Relaxed structures from a DFT study of these cases:
- an O vacancy with 2 N in place of 2 O beside it near the interface of amorphous Al2O3 on amorphous InGaZnO4
- an O vacancy near the interface of amorphous Al2O3 on amorphous InGaZnO4

They can include metastable forms and reference structures, such as a clean host or a free molecule. Learned potentials proposed many of the starting structures, and made any amorphous part.

A periodic cell (Al52Ga20In20N2O155Zn20, charge +2, net moment 2 μB), relaxed in r2SCAN:
269
Lattice="11 0 0 0 11 0 0 0 25.6374" pbc="T T T"
O 7.609 9.443 0.18
O 0.257 9.886 0.319
Ga 8.381 3.896 0.401
In 2.652 3.949 0.472
O 5.682 7.167 0.609
Zn 3.547 0.499 0.721
Zn 7.116 0.21 0.843
Ga 5.705 5.278 1.144
O 9.056 5.454 1.145
In 0.041 6.122 1.139
In 3.586 7.511 1.104
O 1.398 7.721 1.131
In 9.413 9.025 1.062
O 5.887 3.171 1.229
O 3.853 5.389 1.353
O 3.072 2.185 1.614
O 9.166 2.748 1.604
Zn 0.08 2.891 1.626
O 3.347 9.757 1.59
O 0.419 0.973 1.737
Zn 1.483 9.618 1.916
O 1.026 4.478 2.119
O 5.83 0.24 2.385
O 8.761 10.639 2.38
Ga 5.83 2.074 2.626
O 9.673 7.581 2.558
O 6.43 5.555 2.889
Zn 8.502 5.877 3.027
Ga 10.345 0.305 3.067
O 4.33 7.685 3.099
Ga 2.851 2.033 3.426
Zn 8.88 2.894 3.516
O 0.381 9.749 3.509
In 4.299 9.86 3.502
O 1.079 6.718 3.673
O 7.224 2.051 3.817
O 4.604 2.667 3.902
Ga 1.375 4.877 3.946
Zn 5.018 4.682 3.997
Ga 10.77 7.986 3.995
O 2.905 0.346 4.085
In 7.383 10.908 4.167
O 1.602 3.007 4.306
O 9.398 4.558 4.273
Zn 2.903 7.11 4.292
In 6.054 7.311 4.327
O 10.109 1.468 4.463
O 6.042 9.369 4.498
O 3.227 5.176 4.56
O 7.963 6.884 5.003
Zn 1.62 10.22 5.029
O 2.957 8.84 5.115
O 6.19 4.211 5.542
O 8.804 10.066 5.463
Ga 5.675 2.424 5.551
Zn 0.111 2.996 5.631
O 10.682 8.131 5.788
O 6.535 0.882 5.929
O 0.868 4.932 5.872
In 8.312 4.973 5.985
O 5.039 6.819 6.128
In 2.786 4.089 6.404
In 9.777 0.579 6.469
O 4.098 2.354 6.6
In 8.69 8.256 6.616
O 0.833 10.779 6.711
Zn 0.293 6.532 6.751
In 3.872 8.304 6.939
O 9.687 2.677 6.982
Zn 2.695 0.953 7.112
O 1.466 2.559 7.15
O 4.11 10.411 7.299
Zn 5.651 5.403 7.375
O 9.416 6.304 7.398
O 1.752 7.685 7.597
In 6.321 10.838 7.669
O 7.42 4.464 7.807
O 7.026 8.833 7.784
Ga 0.803 9.296 7.847
O 8.413 0.445 8.103
O 3.989 4.539 8.053
In 8.066 2.582 8.49
O 10.091 9.039 8.539
O 6.046 1.916 8.616
Ga 4.375 2.737 8.57
In 0.238 3.076 8.771
Zn 8.521 5.543 9.038
O 3.291 1.193 9.113
O 4.173 8.343 9.058
Ga 3.835 10.238 9.201
O 5.919 6.138 9.253
O 1.915 9.777 9.317
O 10.925 1.145 9.498
O 9.448 3.837 9.626
Zn 2.222 7.605 9.564
In 6.29 8.17 9.639
O 5.657 10.432 9.797
In 9.325 10.968 9.947
O 1.687 3.891 10.008
Zn 1.609 0.53 10.098
Ga 9.979 7.915 10.067
O 8.301 7.109 10.212
Ga 4.669 5.315 10.299
O 0.459 6.91 10.341
O 4.517 3.448 10.397
Zn 6.088 1.311 10.524
O 8.036 1.55 10.54
O 3.166 6.408 10.752
Ga 2.869 3.006 11.209
O 9.807 9.412 11.205
In 1.167 5.308 11.57
O 2.177 1.381 11.698
In 9.209 2.881 11.652
O 3.322 9.393 11.791
Ga 4.183 7.55 11.923
O 5.831 8.573 11.904
O 5.422 6.002 11.985
Zn 7.548 6.324 11.971
O 5.142 1.281 12.184
O 0.024 3.562 12.276
O 8.191 4.581 12.341
Zn 4.928 10.397 12.285
O 2.786 4.222 12.576
O 10.074 1.071 12.68
Ga 0.888 1.277 12.982
Ga 9.788 9.035 12.998
O 8.274 7.895 13.124
Ga 2.239 9.139 13.279
Zn 4.323 4.964 13.362
O 0.507 8.303 13.368
O 3.203 7.39 13.46
Ga 5.878 2.101 13.608
O 0.465 5.603 13.576
Ga 6.655 8.568 13.648
O 7.724 2.23 13.671
O 5.861 3.911 13.893
O 1.458 10.749 13.904
Al 7.752 4.103 13.981
O 6.218 10.307 14.029
Al 0.083 3.952 14.055
O 0.927 2.401 14.406
O 9.512 10.077 14.479
Al 0.588 6.977 14.565
In 9.279 1.21 14.696
O 7.554 5.7 14.834
O 9.419 3.691 14.85
O 5.717 7.721 15.101
O 3.026 9.219 15.139
O 4.127 5.754 15.324
Al 3.57 7.503 15.262
O 5.271 1.548 15.357
O 10.138 7.315 15.487
Al 6.164 0.043 15.623
Al 5.92 5.82 15.631
Al 1.836 10.408 15.622
O 1.909 6.762 15.695
O 3.096 3.426 15.946
Al 9.813 9.048 15.854
O 0.69 4.262 15.97
Al 8.563 6.603 16.014
Al 1.471 2.509 16.105
Al 2.401 5.076 16.114
O 7.797 0.515 16.166
O 2.292 0.928 16.343
Al 4.716 2.935 16.344
O 8.21 8.479 16.334
O 5.873 4.272 16.474
O 0.367 9.672 16.472
O 10.491 1.937 16.626
Al 9.916 3.733 16.66
Al 6.503 8.358 16.775
O 5.463 9.844 16.759
O 6.803 6.601 17.071
N 9.123 5.357 17.297
O 3.929 7.63 17.314
O 8.024 2.942 17.646
Al 7.943 1.192 17.785
Al 4.14 9.293 17.794
O 2.611 10.033 17.787
O 2.327 5.224 17.94
O 1.639 2.515 18.036
Al 6.575 3.849 18.007
O 5.18 2.656 18.091
Al 2.403 0.857 18.156
Al 0.9 9.466 18.18
Al 2.804 6.822 18.43
Al 10.823 1.822 18.528
O 10.551 3.671 18.471
O 6.556 0.417 18.602
O 6.696 8.456 18.645
O 1.35 7.782 18.698
O 9.312 0.781 18.814
Al 7.419 6.817 18.784
O 0.817 0.2 18.862
Al 1.31 4.092 18.922
O 10.29 9.066 18.959
Al 9.527 4.981 19.255
Al 5.37 1.526 19.447
N 6.648 5.193 19.364
O 3.603 0.968 19.513
O 9.043 6.798 19.483
Al 10.765 7.432 19.631
O 4.497 9.35 19.621
Al 6.388 9.928 19.676
Al 9.447 10.336 19.811
O 0.169 5.556 19.948
O 3.78 6.572 19.967
O 0.404 2.093 20.284
O 2.248 3.921 20.42
O 6.354 2.563 20.557
O 8.638 4.226 20.579
O 7.932 10.001 20.55
Al 0.836 0.413 20.748
O 5.591 0.237 20.839
Al 4.633 7.926 20.765
O 2.096 10.107 20.882
Al 3.815 10.73 20.859
Al 6.549 4.289 20.991
Al 3.239 5.231 21.102
O 0.396 7.677 21.29
O 10.378 10.581 21.278
O 6.19 8.369 21.405
Al 1.338 2.846 21.616
O 4.746 4.449 21.624
Al 0.404 5.853 21.797
Al 1.704 8.684 21.908
Al 6.744 1.464 21.966
O 3.473 8.303 22.055
Al 7.456 9.376 22.137
O 2.098 5.879 22.228
O 1.142 1.095 22.362
O 8.374 2.174 22.419
Al 8.984 4.11 22.351
O 0.119 3.894 22.451
O 7.263 4.752 22.566
O 3.868 0.061 22.711
O 9.809 5.936 22.717
O 2.797 2.738 22.767
O 9.008 8.959 22.941
Al 4.37 3.431 23.039
Al 10.342 10.198 23.005
O 6.888 10.868 22.974
O 5.708 2.273 23.206
Al 2.543 1.045 23.367
O 0.826 9.251 23.375
O 5.002 6.34 23.557
Al 4.096 7.788 23.65
Al 9.284 7.325 23.675
Al 6.573 5.717 23.84
Al 5.289 10.777 23.791
Al 8.823 1.793 24.066
O 10.047 0.497 24.241
O 7.59 7.141 24.179
O 5.314 9.036 24.199
O 9.355 3.588 24.311
Al 0.158 3.865 24.269
O 2.774 7.989 24.738
O 4.282 3.527 24.793
O 2.166 0.446 24.939
Al 1.049 8.452 25.047
Al 5.783 2.491 25.139
O 1.041 5.094 25.122
O 10.352 7.614 25.066
Al 6.558 8.213 25.194
O 5.181 0.725 25.28
O 7.544 1.832 25.273
O 0.639 2.511 25.27
O 6.801 4.679 25.273
Al 0.496 0.697 25.544

A periodic cell (Al52Ga20In20N2O155Zn20), relaxed in r2SCAN:
269
Lattice="11 0 0 0 11 0 0 0 25.6374" pbc="T T T"
O 7.621 9.443 0.241
O 0.31 9.9 0.311
Ga 8.327 3.764 0.352
In 2.606 3.919 0.505
O 5.736 7.146 0.646
Zn 6.99 0.201 0.733
Zn 3.589 0.499 0.725
Ga 5.726 5.259 1.121
O 9.027 5.33 1.102
In 3.616 7.481 1.101
O 1.433 7.698 1.135
In 9.454 9.066 1.101
O 5.9 3.158 1.2
In 0.002 6.124 1.151
O 3.873 5.355 1.322
O 3.11 2.176 1.633
O 9.1 2.655 1.613
Zn 0.003 2.893 1.629
O 3.404 9.742 1.584
O 0.42 0.985 1.764
Zn 1.534 9.608 1.884
O 0.973 4.456 2.155
O 5.827 0.246 2.337
O 9.708 7.506 2.547
O 8.851 10.562 2.529
Ga 5.867 2.059 2.614
O 6.451 5.512 2.882
Zn 8.506 5.788 2.982
Ga 10.43 0.286 3.144
O 4.383 7.665 3.099
Ga 2.894 2 3.435
Zn 8.903 2.822 3.541
O 0.458 9.701 3.508
In 4.375 9.849 3.48
O 1.156 6.705 3.681
O 7.227 2.008 3.849
O 4.646 2.644 3.901
Ga 1.396 4.857 3.949
Zn 5.057 4.655 4.014
Ga 10.816 7.936 3.975
O 2.956 0.309 4.081
O 1.669 2.983 4.335
O 9.384 4.513 4.261
Zn 2.971 7.093 4.319
In 6.109 7.299 4.328
In 7.504 10.896 4.267
O 6.138 9.361 4.443
O 10.137 1.438 4.539
O 3.259 5.152 4.549
O 7.993 6.869 5.043
Zn 1.689 10.153 5.026
O 3.064 8.82 5.14
Ga 5.71 2.373 5.555
Zn 0.115 2.921 5.62
O 6.216 4.168 5.56
O 8.869 10.101 5.655
O 0.864 4.886 5.849
O 10.718 8.076 5.76
O 6.578 0.849 5.992
In 8.336 4.95 5.994
O 5.078 6.791 6.12
In 2.791 4.019 6.349
O 4.104 2.294 6.569
Zn 0.337 6.498 6.741
In 8.754 8.229 6.678
O 0.938 10.714 6.717
In 9.878 0.534 6.755
O 9.684 2.667 7.027
In 3.956 8.284 6.98
Zn 2.722 0.889 7.119
O 1.473 2.525 7.145
Zn 5.66 5.369 7.378
O 9.466 6.238 7.397
O 4.161 10.375 7.371
O 1.824 7.628 7.592
O 7.438 4.459 7.825
O 7.027 8.79 7.807
In 6.372 10.821 7.758
Ga 0.868 9.233 7.857
O 3.975 4.501 8.004
O 8.416 0.422 8.315
O 10.151 8.901 8.448
In 8.044 2.58 8.533
Ga 4.352 2.716 8.539
O 6.02 1.917 8.611
In 0.236 3.081 8.748
Zn 8.557 5.533 9.045
O 3.287 1.183 9.107
O 4.21 8.308 9.107
O 10.933 1.036 9.195
O 5.918 6.114 9.25
O 1.932 9.739 9.347
Ga 3.85 10.193 9.284
Zn 2.233 7.537 9.566
O 9.48 3.842 9.665
In 6.329 8.146 9.678
O 5.659 10.447 9.866
Zn 1.583 0.544 10.022
O 1.617 3.928 10.039
Ga 9.987 7.927 10.051
O 8.316 7.085 10.216
In 9.366 0.192 10.282
Ga 4.693 5.307 10.322
O 4.491 3.442 10.384
O 0.461 6.905 10.363
Zn 5.998 1.38 10.548
O 7.916 1.736 10.586
O 3.183 6.381 10.769
Ga 2.838 3.039 11.187
O 9.755 9.379 11.196
O 2.12 1.424 11.623
In 1.128 5.32 11.641
In 9.169 2.977 11.698
O 3.384 9.435 11.755
Ga 4.21 7.554 11.919
O 5.873 8.531 11.929
O 5.432 5.961 12
Zn 7.569 6.386 12.026
O 10.075 0.976 12.188
O 5.178 1.303 12.266
Zn 5.002 10.396 12.335
O 0.036 3.491 12.404
O 8.21 4.652 12.421
O 2.755 4.209 12.598
Ga 0.769 1.353 12.857
Ga 9.781 9.059 13.016
O 8.278 7.917 13.16
Ga 2.232 9.173 13.219
Zn 4.346 4.894 13.34
O 3.178 7.431 13.407
O 0.49 8.331 13.374
O 0.269 5.65 13.551
Ga 5.984 2.065 13.694
O 7.856 2.236 13.69
Ga 6.654 8.541 13.741
O 1.426 10.812 13.749
O 5.908 3.897 14.007
Al 7.771 4.149 14.056
O 6.281 10.315 14.053
Al 10.952 3.999 14.18
O 0.41 2.171 14.481
O 9.496 10.136 14.494
Al 0.53 7.001 14.582
In 9.36 1.258 14.889
O 7.486 5.715 14.889
O 9.319 3.801 15.014
O 5.6 7.737 15.069
O 2.983 9.293 15.066
O 4.086 5.72 15.224
Al 3.592 7.556 15.207
O 5.35 1.51 15.379
O 10.105 7.332 15.549
Al 1.77 10.505 15.484
Al 5.818 5.623 15.638
O 1.924 6.78 15.606
Al 6.226 10.998 15.684
O 3.059 3.361 15.799
O 0.782 4.283 15.799
Al 9.745 9.059 15.905
Al 2.453 5.057 15.975
Al 1.323 2.547 16.114
Al 8.527 6.568 16.137
O 7.836 0.514 16.265
O 2.1 0.983 16.305
O 8.102 8.416 16.294
Al 4.605 2.799 16.42
O 0.368 9.732 16.369
O 5.706 4.154 16.742
O 10.356 2.025 16.752
O 5.52 9.806 16.799
Al 9.495 3.691 16.911
Al 6.427 8.195 16.855
O 6.536 6.453 17.053
O 3.893 7.707 17.224
N 8.872 5.358 17.452
O 7.888 3.038 17.653
Al 7.881 1.323 17.849
O 2.379 5.271 17.789
Al 4.125 9.346 17.757
O 2.695 10.222 17.8
O 4.264 1.929 17.917
Al 7.041 4.761 17.866
O 1.552 2.627 18.048
Al 2.585 1.079 18.139
Al 0.949 9.638 18.075
Al 2.746 6.891 18.304
O 6.454 0.586 18.599
Al 10.843 1.873 18.645
O 10.448 3.683 18.58
O 1.394 7.977 18.605
O 6.698 8.473 18.664
O 10.237 9.169 18.701
Al 1.211 4.305 18.77
O 0.82 0.267 18.853
O 9.246 0.906 18.895
Al 9.538 5.212 19.222
Al 5.078 1.516 19.462
O 0.294 5.804 19.495
Al 10.763 7.589 19.463
Al 6.37 10.058 19.533
N 6.681 5.407 19.585
O 9.05 6.987 19.645
O 4.543 9.347 19.6
Al 7.326 7.114 19.686
Al 9.439 10.366 19.712
O 3.323 0.959 19.922
O 3.694 6.643 19.875
O 2.114 4.126 20.345
O 0.458 1.981 20.459
O 6.047 2.644 20.519
O 7.897 10.008 20.451
Al 0.919 0.254 20.739
Al 4.732 7.867 20.656
O 5.547 0.205 20.822
Al 6.124 4.394 20.929
O 9.579 4.641 20.918
O 2.05 9.808 20.889
Al 3.729 10.538 20.944
Al 3.048 5.443 21.049
O 0.075 7.688 21.187
O 6.462 8.026 21.235
O 10.354 10.495 21.161
Al 1.381 2.985 21.498
Al 0.031 5.811 21.622
O 4.443 4.525 21.702
Al 6.63 1.484 21.862
Al 1.652 8.247 21.853
O 1.875 6.336 22.002
O 3.686 8.291 22.009
Al 7.57 9.378 22.067
O 8.262 2.221 22.316
Al 8.853 4.176 22.42
O 7.143 4.757 22.416
O 0.989 0.526 22.555
O 2.721 2.446 22.579
O 0.48 4.031 22.56
O 3.861 10.921 22.773
Al 10.592 10.266 22.918
O 6.889 10.854 22.891
Al 4.196 3.301 22.981
O 9.816 5.919 23.024
O 9.057 9.013 22.967
O 5.624 2.26 23.151
Al 2.465 0.833 23.35
O 0.82 8.959 23.352
O 5.005 6.348 23.618
Al 4.161 7.83 23.649
Al 6.577 5.72 23.783
Al 9.318 7.414 23.757
Al 5.328 10.758 23.768
Al 8.801 1.752 23.938
O 9.36 3.542 24.198
O 7.603 7.13 24.191
O 5.402 9.032 24.206
O 10.021 0.495 24.255
Al 0.162 3.953 24.273
O 4.14 3.43 24.732
O 2.847 8.005 24.758
O 2.174 0.495 25.009
Al 5.755 2.544 25.069
Al 1.076 8.407 25.054
O 7.538 1.89 25.185
O 6.747 4.596 25.17
O 1.06 5.141 25.187
O 10.306 7.652 25.219
Al 6.607 8.192 25.222
O 5.231 0.724 25.255
O 0.609 2.571 25.308
Al 0.476 0.731 25.555

A periodic cell (Al52Ga20In20N2O155Zn20, charge +4, net moment 2 μB), relaxed in r2SCAN:
269
Lattice="11 0 0 0 11 0 0 0 25.6374" pbc="T T T"
O 7.566 9.465 0.248
O 0.246 9.888 0.23
Ga 8.202 3.738 0.404
In 2.521 3.927 0.562
O 5.613 7.116 0.555
Zn 3.55 0.533 0.732
Zn 7.019 0.245 0.815
Ga 5.639 5.274 1.121
O 8.898 5.328 1.086
In 3.528 7.504 1.077
O 1.369 7.699 1.111
In 9.399 9.074 1.087
O 5.915 3.229 1.212
In 10.91 6.12 1.196
O 3.791 5.37 1.335
O 9.059 2.645 1.63
O 3.317 9.787 1.603
O 0.373 0.958 1.743
O 3.098 2.192 1.687
Zn 10.955 2.879 1.663
Zn 1.439 9.632 1.846
O 0.907 4.461 2.176
O 5.785 0.293 2.398
O 8.722 10.639 2.418
O 9.625 7.526 2.537
Ga 5.754 2.125 2.621
O 6.353 5.572 2.874
Zn 8.4 5.829 2.966
Ga 10.309 0.299 3.082
O 4.273 7.69 3.084
Ga 2.819 2.022 3.485
Zn 8.831 2.883 3.541
O 0.35 9.727 3.478
In 4.219 9.87 3.521
O 1.018 6.707 3.698
O 7.132 2.111 3.854
O 4.564 2.704 3.935
Zn 4.96 4.714 4.009
Ga 1.312 4.872 3.991
Ga 10.707 7.978 3.981
O 2.868 0.362 4.212
O 9.357 4.575 4.234
In 7.307 10.93 4.15
O 1.577 3.016 4.342
Zn 2.838 7.124 4.267
In 5.989 7.332 4.324
O 10.076 1.474 4.468
O 5.968 9.392 4.506
O 3.182 5.202 4.605
O 7.907 6.91 4.976
O 2.911 8.831 5.136
Zn 1.537 10.179 5.054
O 8.738 10.063 5.425
Ga 5.714 2.463 5.528
O 6.168 4.271 5.55
Zn 0.136 2.95 5.669
O 10.642 8.173 5.778
O 0.847 4.928 5.933
In 8.289 5.01 5.939
O 6.544 0.912 5.96
O 5.05 6.845 6.18
In 9.724 0.557 6.433
In 2.787 4.13 6.455
O 4.145 2.432 6.644
In 8.623 8.258 6.551
Zn 0.288 6.576 6.724
O 0.765 10.773 6.744
In 3.841 8.32 6.947
O 9.736 2.636 7.014
Zn 2.753 0.954 7.079
O 1.521 2.537 7.167
O 9.403 6.349 7.339
O 4.112 10.424 7.33
Zn 5.708 5.414 7.372
O 1.706 7.727 7.622
In 6.316 10.857 7.692
O 7.458 4.475 7.79
O 7.034 8.859 7.802
Ga 0.754 9.325 7.906
O 8.416 0.442 8.101
O 4.021 4.604 8.14
In 8.082 2.575 8.471
Ga 4.389 2.707 8.582
O 6.07 1.915 8.653
O 10.086 9.09 8.72
In 0.258 3.041 8.764
Zn 8.664 5.545 8.962
O 3.284 1.184 9.133
O 4.191 8.339 9.063
Ga 3.842 10.241 9.243
O 5.971 6.089 9.374
O 1.916 9.785 9.361
O 9.459 3.824 9.598
Zn 2.16 7.689 9.585
In 6.304 8.176 9.628
O 10.882 1.211 9.717
O 5.649 10.447 9.866
In 9.33 10.89 9.923
O 1.719 3.91 9.96
Zn 1.6 0.536 10.125
Ga 4.457 5.28 10.068
O 8.289 7.048 10.215
Ga 9.925 7.927 10.242
O 4.502 3.417 10.39
O 0.429 6.951 10.395
Zn 6.103 1.36 10.564
O 8.056 1.48 10.56
O 3.098 6.437 10.704
Ga 2.853 2.983 11.178
Zn 7.154 5.812 11.389
O 9.669 9.409 11.386
In 1.22 5.359 11.521
In 9.275 2.782 11.577
O 2.196 1.375 11.728
O 3.446 9.399 11.785
O 5.279 5.871 11.906
Ga 4.216 7.512 11.883
O 5.927 8.463 11.87
O 0.015 3.633 12.143
O 5.244 1.344 12.267
O 8.166 4.476 12.267
Zn 5.053 10.424 12.255
O 2.743 4.187 12.55
O 10.149 1.077 12.822
Ga 0.977 1.287 13.072
Ga 9.929 9.156 13.19
Zn 4.287 4.899 13.306
Ga 2.367 9.156 13.283
O 3.257 7.373 13.437
O 0.619 8.335 13.395
O 8.435 7.888 13.485
O 0.593 5.619 13.621
Ga 6.665 8.519 13.599
Ga 5.951 2.132 13.727
O 7.802 2.265 13.842
Al 0.105 3.978 13.849
O 1.568 10.764 13.918
Al 7.903 4.089 13.961
O 6.37 10.292 13.965
O 5.936 3.998 14.075
O 0.985 2.557 14.409
Al 0.753 7.015 14.598
In 9.331 1.105 14.787
O 9.594 3.884 14.829
O 9.653 10.026 14.78
O 7.639 5.586 14.923
Al 8.611 7.026 15.039
O 5.757 7.663 15.009
O 3.194 9.236 15.1
O 4.177 5.667 15.243
Al 3.76 7.495 15.223
O 5.277 1.424 15.34
Al 5.907 5.356 15.516
O 10.282 7.278 15.55
Al 1.983 10.404 15.619
Al 6.239 10.942 15.601
O 2.054 6.754 15.723
O 3.101 3.372 15.87
Al 1.51 2.499 16.122
Al 2.614 5.074 16.09
O 7.784 0.602 16.231
O 8.192 8.305 16.237
Al 9.932 8.965 16.229
O 2.257 0.937 16.357
O 0.794 4.251 16.43
O 0.62 9.566 16.45
O 10.446 1.88 16.543
Al 4.562 2.62 16.462
Al 10.081 3.634 16.579
O 5.699 3.94 16.745
O 5.653 9.729 16.747
Al 6.523 8.055 16.787
O 6.414 6.288 17.058
O 4.038 7.662 17.244
N 8.384 4.102 17.5
Al 4.284 9.301 17.741
O 2.82 10.139 17.808
Al 7.917 1.2 17.855
Al 6.651 4.797 17.926
O 2.719 5.211 17.886
O 4.281 1.827 18.002
O 1.594 2.481 18.126
O 7.761 3.016 18.108
Al 1.141 9.508 18.139
Al 2.649 0.963 18.222
Al 2.923 6.866 18.354
O 10.409 3.458 18.54
Al 1.272 4.276 18.476
O 10.186 8.971 18.477
O 6.494 0.548 18.629
O 6.83 8.426 18.592
Al 10.926 1.726 18.679
O 0.158 5.699 18.741
O 1.502 7.87 18.711
O 9.332 0.75 18.785
O 0.858 0.111 18.888
Al 10.736 7.344 19.179
Al 9.664 4.907 19.272
O 8.939 6.574 19.251
Al 5.066 1.39 19.547
Al 6.426 10.002 19.517
O 4.677 9.264 19.55
Al 9.509 10.209 19.635
N 6.453 5.434 19.679
Al 7.366 7.145 19.673
O 3.323 0.776 20.005
O 3.819 6.61 19.972
O 1.866 4.289 20.303
O 7.963 9.951 20.424
O 0.449 1.872 20.493
O 5.99 2.616 20.53
Al 4.859 7.847 20.71
Al 0.972 0.152 20.777
O 5.599 0.127 20.851
O 10.888 7.38 20.947
O 2.022 9.641 20.883
O 9.679 4.583 20.975
Al 5.936 4.298 21.081
Al 2.962 5.468 21.07
Al 3.764 10.332 21.094
O 10.423 10.287 21.093
O 6.617 7.956 21.181
Al 1.294 3.032 21.447
O 4.269 4.436 21.718
Al 1.31 8.207 21.724
Al 6.586 1.464 21.905
Al 0.003 5.744 21.855
O 1.852 6.468 22.007
O 4.009 8.627 21.973
Al 7.559 9.414 22.073
O 8.204 2.25 22.306
O 7.093 4.807 22.354
O 2.587 2.418 22.539
Al 8.778 4.161 22.463
O 0.967 0.362 22.576
O 0.532 4.104 22.623
O 3.861 0.017 22.835
Al 10.514 10.233 22.925
O 6.875 10.873 22.935
Al 4.05 3.231 23.027
O 9.006 9.012 22.977
O 5.574 2.322 23.141
O 9.693 5.924 23.059
O 4.943 6.455 23.337
O 0.615 8.791 23.274
Al 2.404 0.825 23.369
Al 4.125 7.95 23.607
Al 6.464 5.776 23.747
Al 9.216 7.423 23.815
Al 8.757 1.771 23.941
Al 5.308 10.8 23.851
O 9.966 0.507 24.209
O 9.335 3.542 24.159
O 7.5 7.158 24.192
Al 0.114 3.939 24.331
O 5.338 9.091 24.3
O 2.772 8.039 24.687
O 4.027 3.403 24.757
O 2.13 0.512 25.027
Al 0.997 8.358 25.023
Al 5.714 2.622 25.073
O 6.606 4.586 25.077
O 7.507 1.957 25.19
O 0.974 5.162 25.216
O 5.227 0.797 25.309
O 0.562 2.562 25.326
O 10.219 7.626 25.251
Al 6.543 8.225 25.259
Al 0.426 0.725 25.546
